Relaxed point defects in Ag4Bi2O5 (Pnna)

Each is one defect in a periodic cell, named by the atoms that it adds and removes. Nearby atoms may have rearranged, and its site needn't be the most stable one. Unless it was free, the lattice is the bulk crystal's, which may come from another functional.

Bi in place of one O atom (Ag32Bi17O39, charge -3), loosely relaxed in r2SCAN:
88
Lattice="0 5.8357 -8.7299 0 -5.8357 -8.7299 -14.2857 0 0" pbc="T T T"
Ag -10.762 0.187 -17.114
Ag -1.193 0.066 -16.453
Ag -5.84 0.15 -16.509
O -0.867 -0.336 -14.357
O -6.095 0.504 -14.38
Bi -13.008 -0.047 -14.237
Bi -8.215 0.108 -14.202
O -3.481 0.094 -13.793
Ag -10.584 2.78 -13.218
Ag -3.481 -2.825 -12.577
Ag -3.607 2.999 -12.55
O -5.391 -1.941 -12.367
Bi -1.631 0.036 -12.363
Bi -5.305 0.196 -12.381
O -1.708 2.171 -12.277
Bi -10.626 -0.113 -12.235
O -13.801 0.27 -12.169
O -7.447 0.276 -12.14
Ag -8.405 -3.15 -11.958
Ag -12.92 2.526 -11.853
Ag -13.042 -3.573 -11.5
Ag -8.531 2.24 -11.448
Ag -10.574 4.149 -10.737
Ag -10.764 -2.293 -10.412
Ag -12.884 -0.417 -10.165
Ag -8.543 -0.361 -10.083
Ag -10.898 1.53 -10.133
O -7.765 -2.594 -9.977
O -13.718 3.018 -9.869
Bi -5.587 -2.771 -9.678
O -13.797 -2.492 -9.724
O -7.822 3.296 -9.654
O -5.424 5.048 -9.685
O -1.615 -4.831 -9.613
Bi -1.598 2.988 -9.623
Bi -1.711 -2.693 -9.522
O -5.534 -0.652 -9.507
O -1.613 0.86 -9.503
Bi -5.622 2.933 -9.494
Ag -3.578 0.118 -9.322
O -10.713 3.094 -8.619
O -10.813 -3.078 -8.285
O -3.654 -2.805 -8.29
O -3.643 2.987 -8.284
Ag -10.644 -0.266 -8.059
O -8.643 -5.096 -8.001
O -12.722 5.103 -7.955
O -8.696 0.707 -7.9
O -6.354 -3.302 -7.76
Bi -8.629 -2.955 -7.78
Bi -12.854 2.956 -7.792
Bi -12.988 -2.902 -7.669
Bi -8.66 2.816 -7.658
O -0.83 3.395 -7.669
O -12.697 -0.792 -7.63
O -0.98 -2.439 -7.549
Ag -6.009 0.003 -7.513
Ag -1.117 0.194 -7.531
O -6.365 2.594 -7.534
Ag -3.524 -4.259 -6.665
Ag -3.544 4.455 -6.668
Ag -3.526 -1.343 -6.616
Ag -3.61 1.552 -6.608
Ag -5.931 -2.71 -5.773
Ag -1.173 2.885 -5.653
O -8.613 -3.658 -5.596
O -12.819 3.674 -5.556
Ag -1.226 -2.839 -5.481
O -0.699 -0.263 -5.521
O -6.423 0.468 -5.494
Ag -5.929 3.052 -5.526
O -12.878 -2.367 -5.295
Bi -8.637 -0.108 -5.262
O -8.951 1.987 -5.26
Bi -12.698 -0.251 -5.246
O -3.567 0.113 -4.945
Ag -11.01 2.822 -4.501
O -10.631 -0.676 -4.192
O -5.533 -2.056 -3.78
O -1.547 2.177 -3.669
Bi -5.551 0.051 -3.604
Bi -1.616 0.057 -3.638
O -7.753 -0.162 -3.285
O -13.702 0.048 -3.259
Ag -10.619 0.974 -2.531
Ag -13.098 -0.312 -1.284
Ag -8.257 0.004 -1.245
Ag -3.51 0.081 -0.745

Bi in place of one O atom (Ag32Bi17O39, charge +2, atomic moments summing to 0.9 μB), loosely relaxed in r2SCAN:
88
Lattice="0 5.8357 -8.7299 0 -5.8357 -8.7299 -14.2857 0 0" pbc="T T T"
Ag -10.672 -0.132 -16.963
Ag -1.429 0.242 -16.416
Ag -5.838 0.033 -16.337
Ag -3.54 -1.414 -15.271
Bi -13.235 -0.19 -14.746
O -1.051 -0.444 -14.444
O -6.277 0.366 -14.281
Bi -8.367 0.041 -14.221
O -8.646 2.103 -13.785
O -3.583 0.04 -13.506
Ag -3.515 -2.89 -12.519
Bi -11.183 0.001 -12.476
O -13.352 0.102 -12.527
Ag -3.556 2.949 -12.534
Bi -1.667 -0.004 -12.422
O -1.619 2.098 -12.359
O -5.46 -2.135 -12.306
Bi -5.581 -0.029 -12.242
O -7.801 -0.378 -12.138
Ag -13.21 -3.11 -11.894
Ag -8.435 -2.881 -11.876
Ag -13.041 2.889 -11.782
Ag -8.252 2.653 -11.739
Ag -10.545 4.283 -10.844
Ag -10.802 -1.625 -10.426
Ag -10.705 1.42 -10.302
Ag -8.252 -0.001 -10.06
O -13.624 -2.255 -9.861
Ag -13.463 0.002 -9.882
O -13.606 2.245 -9.879
O -7.875 -2.624 -9.818
O -7.737 3.252 -9.793
O -1.638 -4.816 -9.641
Bi -1.569 2.847 -9.55
O -5.449 5.109 -9.567
Bi -5.645 -2.862 -9.521
Bi -1.722 -2.692 -9.471
O -5.637 -0.735 -9.478
Bi -5.482 2.986 -9.527
O -1.738 0.733 -9.441
Ag -3.694 0.036 -9.311
O -10.72 -3.261 -9.023
O -10.591 3.097 -8.967
O -3.502 3.012 -8.28
O -3.618 -2.846 -8.225
O -12.673 4.839 -8.177
Bi -12.815 -2.829 -7.958
O -8.616 0.747 -8.038
Bi -8.736 -2.954 -7.889
Ag -10.521 -0.092 -7.865
Bi -12.693 2.71 -7.915
O -8.733 -5.096 -7.792
Bi -8.567 2.858 -7.84
O -0.594 3.117 -7.701
O -6.499 -3.233 -7.604
O -0.745 -2.661 -7.602
O -6.327 2.641 -7.604
O -12.442 -0.801 -7.543
Ag -6.049 -0.024 -7.461
Ag -1.145 0.114 -7.447
Ag -3.554 -1.377 -6.569
Ag -3.613 1.519 -6.625
Ag -3.665 -4.266 -6.467
Ag -1.152 2.747 -5.722
Ag -1.173 -2.896 -5.554
Ag -6.002 -2.699 -5.637
Ag -5.924 2.977 -5.555
O -12.829 3.602 -5.62
O -0.559 -0.366 -5.468
O -6.462 0.444 -5.441
Bi -12.639 -0.105 -5.142
O -8.937 2.153 -5.111
O -12.576 -2.221 -4.976
Bi -8.686 0.048 -4.977
Ag -10.623 -2.993 -4.86
O -3.493 0.085 -4.943
Ag -10.901 2.984 -4.773
O -5.478 -2.054 -3.674
O -10.633 -0.083 -3.744
O -1.562 2.204 -3.709
Bi -5.484 0.071 -3.588
Bi -1.566 0.085 -3.622
O -13.618 0.412 -3.237
O -7.677 -0.012 -3.12
Ag -10.699 1.342 -2.107
Ag -13.14 -0.298 -1.358
Ag -8.17 -0.034 -1.049
Ag -3.553 0.14 -0.791

Bi in place of one O atom (Ag32Bi17O39, charge +4, atomic moments summing to 0.8 μB), loosely relaxed in r2SCAN:
88
Lattice="0 5.8357 -8.7299 0 -5.8357 -8.7299 -14.2857 0 0" pbc="T T T"
Ag -10.565 -0.152 -16.924
Ag -6.039 -0.087 -16.168
Ag -1.286 0.036 -15.897
Ag -3.676 -1.492 -15.196
Ag -3.712 1.442 -15.201
Bi -12.556 -0.47 -14.142
O -6.444 0.307 -14.147
O -0.514 -0.442 -13.966
Bi -8.654 -0.061 -13.912
O -8.762 2.049 -13.827
O -3.505 -0.001 -13.521
O -10.698 -0.187 -12.675
Ag -3.417 2.911 -12.563
Ag -3.594 -2.94 -12.531
O -5.525 -2.212 -12.353
O -1.439 1.973 -12.436
Bi -1.775 -0.19 -12.279
Bi -5.652 -0.105 -12.192
Bi -13.493 2.234 -12.161
O -7.818 -0.414 -11.975
Ag -8.246 2.751 -11.874
Ag -8.228 -3.132 -11.833
Ag -13.224 -2.955 -11.787
Ag -10.669 1.318 -11.053
Ag -10.589 -1.613 -11.025
Ag -10.547 4.273 -10.951
Ag -13.169 -0.342 -10.773
O -13.7 2.854 -10.051
Ag -8.284 -0.033 -9.955
O -7.861 3.183 -9.851
O -13.687 -3.335 -9.769
O -7.784 -2.62 -9.844
O -5.476 -0.821 -9.517
O -1.67 0.877 -9.508
Bi -5.664 2.947 -9.507
Bi -1.703 -2.986 -9.393
Bi -5.593 -2.947 -9.45
O -10.831 2.779 -9.393
Bi -1.871 2.987 -9.424
O -5.566 5.063 -9.417
O -10.741 -2.943 -9.319
Ag -3.559 -0.013 -9.327
O -1.664 -5.099 -9.161
Ag -13.327 -5.271 -8.802
O -12.785 -0.489 -8.585
Ag -10.767 0.056 -8.366
O -3.651 2.906 -8.152
O -8.682 -5.104 -8.077
O -3.586 -2.949 -8.128
Bi -12.736 2.662 -8.11
Bi -8.743 -2.988 -7.981
Bi -12.67 -2.516 -8.037
O -8.807 0.67 -7.995
Bi -8.754 2.79 -7.952
O -0.626 3.312 -7.754
O -0.664 -2.406 -7.651
O -12.416 4.771 -7.656
O -6.53 -3.167 -7.557
O -6.581 2.592 -7.601
Ag -5.984 -0.101 -7.543
Ag -1.12 0.118 -7.544
Ag -3.651 1.418 -6.553
Ag -3.564 -1.467 -6.543
Ag -1.215 -3.045 -5.752
Ag -1.175 2.807 -5.785
Ag -6.068 2.923 -5.582
Ag -6.007 -2.9 -5.521
O -0.542 -0.286 -5.531
O -6.438 0.206 -5.506
Bi -8.636 -0.086 -5.179
Bi -12.577 -0.018 -5.173
O -12.595 -2.181 -5.116
O -8.679 2.035 -5.091
O -12.651 3.307 -5.098
Ag -10.665 -2.971 -4.991
O -3.512 -0.025 -4.91
Ag -10.651 2.673 -4.936
O -10.687 -0.108 -3.836
Bi -1.593 0.097 -3.751
O -1.63 2.213 -3.781
O -5.367 -2.204 -3.567
Bi -5.537 -0.087 -3.593
O -13.507 0.569 -3.364
O -7.728 -0.48 -3.29
Ag -13.337 -1.075 -2.146
Ag -10.766 1.333 -2.144
Ag -8.224 0.043 -1.318
Ag -3.624 -0.017 -0.457

Bi in place of one O atom (Ag32Bi17O39, charge -2, atomic moments summing to 0.8 μB), loosely relaxed in r2SCAN:
88
Lattice="0 5.8357 -8.7299 0 -5.8357 -8.7299 -14.2857 0 0" pbc="T T T"
Ag -10.746 0.149 -17.056
Ag -5.857 0.146 -16.466
Ag -1.198 0.071 -16.347
O -0.896 -0.438 -14.281
O -6.052 0.544 -14.332
Bi -13.032 -0.121 -14.16
Bi -8.174 0.09 -14.203
O -8.604 2.171 -14.201
O -3.482 0.062 -13.759
Ag -10.657 2.735 -13.293
Ag -3.503 -2.863 -12.584
Ag -3.571 2.978 -12.557
O -5.414 -1.977 -12.353
Bi -10.609 -0.241 -12.339
Bi -1.663 -0.004 -12.318
Bi -5.303 0.166 -12.339
O -1.664 2.138 -12.315
O -13.802 0.151 -12.068
O -7.453 0.266 -12.109
Ag -13.132 -3.215 -11.917
Ag -13.042 2.531 -11.937
Ag -8.448 -3.12 -11.823
Ag -8.411 2.458 -11.681
Ag -10.611 4.244 -10.808
Ag -10.863 -2.076 -10.37
Ag -10.842 1.516 -10.355
Ag -8.506 -0.224 -10.096
Ag -13.113 -0.242 -9.956
O -7.821 -2.558 -9.868
O -13.715 2.95 -9.899
O -13.718 -2.684 -9.788
O -7.842 3.318 -9.715
O -5.428 5.06 -9.655
O -1.59 -4.92 -9.561
Bi -5.595 -2.774 -9.614
Bi -1.613 2.949 -9.611
Bi -1.648 -2.78 -9.541
O -5.536 -0.66 -9.476
O -1.6 0.824 -9.482
Bi -5.617 2.944 -9.499
Ag -3.565 0.074 -9.275
O -10.733 3.117 -8.868
O -10.801 -3.19 -8.491
O -3.629 -2.825 -8.292
O -3.648 2.951 -8.272
O -8.646 -5.071 -7.959
Ag -10.659 -0.122 -8.039
O -8.726 0.762 -7.959
Bi -12.838 2.948 -7.886
O -12.717 5.081 -7.93
Bi -8.653 -2.936 -7.781
Bi -8.69 2.874 -7.778
O -6.388 -3.255 -7.7
Bi -12.927 -2.938 -7.749
O -12.641 -0.818 -7.744
O -0.798 3.331 -7.684
O -0.897 -2.456 -7.584
O -6.43 2.648 -7.554
Ag -6.018 -0.001 -7.487
Ag -1.112 0.161 -7.497
Ag -3.549 -4.282 -6.641
Ag -3.52 -1.379 -6.596
Ag -3.616 1.522 -6.578
Ag -3.557 4.426 -6.643
Ag -5.953 -2.72 -5.698
Ag -1.159 2.834 -5.659
Ag -1.189 -2.926 -5.543
O -0.652 -0.312 -5.497
O -6.42 0.444 -5.467
Ag -5.968 3.061 -5.537
O -12.894 3.567 -5.462
O -12.761 -2.355 -5.271
Bi -12.673 -0.24 -5.211
Bi -8.636 -0.082 -5.175
O -8.887 2.022 -5.127
O -3.533 0.075 -4.903
Ag -10.908 2.768 -4.836
O -10.64 -0.563 -4.072
O -5.496 -2.064 -3.711
O -1.559 2.149 -3.653
Bi -5.523 0.043 -3.578
Bi -1.569 0.032 -3.616
O -13.614 0.175 -3.259
O -7.736 -0.22 -3.249
Ag -10.776 1.162 -2.461
Ag -13.108 -0.208 -1.253
Ag -8.288 0.033 -1.223
Ag -3.501 0.042 -0.705

Bi in place of one Ag atom (Ag31Bi17O40, charge +2), loosely relaxed in r2SCAN:
88
Lattice="0 5.8357 -8.7299 0 -5.8357 -8.7299 -14.2857 0 0" pbc="T T T"
Ag -10.695 -0.012 -16.895
Ag -5.994 -0.028 -16.175
Ag -1.137 0.087 -16.206
Ag -3.549 -1.366 -15.142
O -0.564 -0.296 -14.213
O -6.427 0.361 -14.159
Bi -12.605 -0.11 -13.999
O -12.637 -2.211 -13.827
Bi -8.657 0.021 -13.838
O -8.711 2.135 -13.796
O -3.452 0.2 -13.557
O -10.654 -0.013 -12.598
Ag -3.404 2.987 -12.578
Ag -3.482 -2.915 -12.507
O -5.387 -2.088 -12.358
Bi -1.538 0.07 -12.377
O -1.318 2.28 -12.424
Bi -5.54 0.025 -12.252
O -7.73 -0.32 -11.951
O -13.543 0.431 -12.043
Ag -8.249 -3.034 -11.852
Ag -13.127 -2.796 -11.85
Bi -13.375 2.839 -11.928
Ag -8.279 2.846 -11.823
Ag -10.598 -1.477 -10.956
Ag -10.667 1.425 -10.947
Ag -10.697 4.369 -10.881
Ag -13.088 -0.16 -10.099
O -13.656 -3.347 -9.921
O -7.771 -2.579 -9.87
Ag -8.248 0.052 -9.941
O -13.807 2.924 -9.868
O -7.832 3.235 -9.799
Bi -1.615 -2.958 -9.573
Bi -5.556 -2.883 -9.506
O -5.495 -0.756 -9.496
O -1.664 -5.079 -9.441
O -1.677 0.891 -9.405
Bi -5.633 2.969 -9.406
O -5.559 5.088 -9.422
O -10.703 -2.908 -9.3
Ag -3.573 0.034 -9.301
O -10.807 2.891 -9.326
Bi -1.8 3.001 -9.319
O -3.553 -2.895 -8.254
Ag -10.725 0.008 -8.169
O -8.758 -5.061 -8.053
O -12.671 -0.721 -8.126
Bi -8.719 -2.944 -8.005
Bi -12.692 -2.835 -7.996
O -8.793 0.761 -7.981
Bi -12.758 2.934 -7.992
O -3.663 2.981 -8.036
Bi -8.788 2.881 -7.935
O -0.629 -2.493 -7.752
O -12.605 5.029 -7.807
O -6.491 -3.187 -7.621
O -0.683 3.266 -7.553
Ag -6.032 -0.064 -7.524
Ag -1.171 0.12 -7.459
O -6.596 2.674 -7.528
Ag -3.601 -4.32 -6.586
Ag -3.591 -1.434 -6.611
Ag -3.677 1.476 -6.479
Ag -1.174 -2.933 -5.791
Ag -5.976 -2.89 -5.583
Ag -1.137 2.789 -5.562
O -12.528 -2.125 -5.485
O -6.538 0.201 -5.497
Ag -6.021 3.048 -5.547
O -0.694 -0.303 -5.44
Ag -10.621 -2.891 -5.117
Bi -8.733 -0.02 -5.147
O -8.762 2.098 -5.069
Bi -12.751 -0.082 -5.014
O -3.621 -0.026 -4.903
Ag -10.695 2.86 -4.931
O -10.775 -0.065 -3.779
O -5.403 -2.198 -3.603
Bi -5.61 -0.085 -3.597
Bi -1.763 -0.068 -3.623
O -1.56 2.047 -3.596
O -7.815 -0.441 -3.268
O -13.709 -0.717 -3.166
Ag -10.749 1.444 -2.178
Ag -8.284 0.056 -1.278
Ag -13.234 0.171 -1.098
Ag -3.621 0.023 -0.547

Bi in place of one Ag atom (Ag31Bi17O40, charge +1, atomic moments summing to 0.8 μB), loosely relaxed in r2SCAN:
88
Lattice="0 5.8357 -8.7299 0 -5.8357 -8.7299 -14.2857 0 0" pbc="T T T"
Ag -10.712 0.013 -16.869
Ag -5.995 -0.063 -16.216
Ag -1.151 0.033 -16.218
Ag -3.626 1.426 -15.297
Ag -3.565 -1.487 -15.216
O -0.595 -0.322 -14.221
O -6.435 0.291 -14.191
Bi -12.65 -0.075 -13.98
Bi -8.676 0.021 -13.852
O -12.666 -2.181 -13.779
O -8.669 2.132 -13.769
O -3.522 -0.007 -13.61
O -10.671 -0.041 -12.624
Ag -3.493 -2.976 -12.494
Ag -3.625 2.876 -12.521
Bi -1.601 -0.008 -12.385
O -1.671 2.122 -12.428
O -5.418 -2.166 -12.33
Bi -5.529 -0.045 -12.3
O -13.605 0.509 -12.06
O -7.741 -0.344 -11.97
Bi -13.312 2.972 -12.004
Ag -8.246 -2.984 -11.868
Ag -13.138 -2.758 -11.798
Ag -8.264 2.841 -11.793
Ag -10.726 1.497 -10.99
Ag -10.717 -4.343 -10.894
Ag -10.608 -1.433 -10.941
Ag -13.132 -0.113 -10.138
Ag -8.276 0.106 -9.986
O -13.637 -3.304 -9.859
O -7.746 -2.581 -9.869
O -13.785 3.044 -9.911
O -7.832 3.29 -9.788
Bi -1.59 -2.973 -9.504
Bi -5.534 -2.902 -9.506
O -5.515 5.044 -9.455
O -1.639 -5.093 -9.45
O -5.459 -0.78 -9.448
O -1.615 0.833 -9.426
Bi -5.633 2.924 -9.429
Bi -1.77 2.95 -9.39
O -10.676 -2.864 -9.281
Ag -3.527 -0.008 -9.291
O -10.778 2.955 -9.259
O -3.545 -2.947 -8.215
O -12.714 -0.677 -8.17
Ag -10.761 0.063 -8.222
O -3.659 2.88 -8.102
O -8.779 -5.034 -8.029
Bi -8.707 -2.915 -8.007
O -8.817 0.789 -8.023
Bi -12.755 2.957 -8.031
Bi -12.672 -2.782 -7.928
Bi -8.789 2.907 -7.925
O -12.619 5.046 -7.775
O -6.481 -3.255 -7.637
O -0.621 -2.571 -7.644
O -0.704 3.227 -7.585
Ag -6.004 -0.09 -7.489
Ag -1.13 0.093 -7.463
O -6.576 2.637 -7.549
Ag -3.562 -1.493 -6.568
Ag -3.64 1.409 -6.484
Ag -1.208 -3.029 -5.694
Ag -6.02 -2.89 -5.617
Ag -1.136 2.767 -5.573
O -12.411 -1.96 -5.549
O -6.512 0.278 -5.483
Ag -6.012 2.953 -5.543
O -0.617 -0.243 -5.445
Bi -8.734 0.024 -5.136
O -8.769 2.145 -5.1
Ag -10.573 -2.835 -5.022
Bi -12.681 0.067 -5.039
O -3.577 -0.076 -4.871
Ag -10.703 2.917 -4.92
O -10.704 0.03 -3.802
O -5.558 -2.189 -3.63
Bi -5.601 -0.074 -3.586
Bi -1.673 -0.093 -3.619
O -1.555 2.029 -3.59
O -7.807 -0.348 -3.257
O -13.568 -0.511 -3.171
Ag -10.692 -1.428 -2.163
Ag -8.291 0.065 -1.25
Ag -13.174 0.208 -1.062
Ag -3.585 -0.014 -0.567
